Relaxed surfaces of AlTa3W2 (P4/mmm)

Miller indices refer to the conventional cell with roughly a = 3.2 Å, c = 9.7 Å. A slab's termination, or an adsorbate's site, needn't be the most stable one. Unless it was free, the lattice is the bulk crystal's, which may come from another functional.

A (001) slab (2 Al, 6 Ta and 4 W atoms), relaxed in r2SCAN with the first 6 atoms held:
12
Lattice="3.3001 0 0 0 3.3001 0 0 0 31.8648" pbc="T T F"
Ta 1.65 1.65 12.077
W 0 0 13.701
Ta 1.65 1.65 15.161
Al 0 0 16.704
Ta 1.65 1.65 18.247
W 0 0 19.706
Al 0 0 7.55
Ta 1.65 1.65 8.964
W 0 0 10.486
Ta 1.65 1.65 21.327
W 0 0 22.968
Ta 1.65 1.65 24.334

A (103) slab (5 Al, 15 Ta and 10 W atoms), relaxed in r2SCAN:
30
Lattice="3.3001 0 0 0 13.5518 0 0 0 24.034" pbc="T T F"
Al 0 11.267 7.301
Ta 1.65 0.002 7.494
Ta 1.65 8.915 7.507
W 0 2.117 7.575
Ta 1.65 4.28 7.669
W 0 6.753 7.708
Ta 1.65 11.004 9.63
Al 0 8.777 9.72
W 0 13.245 9.676
Ta 1.65 1.947 9.849
Ta 1.65 6.521 9.76
W 0 4.246 9.869
W 0 10.792 11.866
Al 0 6.319 12.017
Ta 1.65 8.579 11.968
Ta 1.65 13.095 12.017
Ta 1.65 4.059 12.066
W 0 1.846 12.168
W 0 8.393 14.165
Ta 1.65 10.691 14.185
Al 0 3.862 14.314
Ta 1.65 6.117 14.274
Ta 1.65 1.635 14.404
W 0 12.945 14.358
W 0 5.885 16.326
Ta 1.65 8.358 16.365
Ta 1.65 3.723 16.527
W 0 10.521 16.459
Ta 1.65 12.637 16.54
Al 0 1.371 16.733
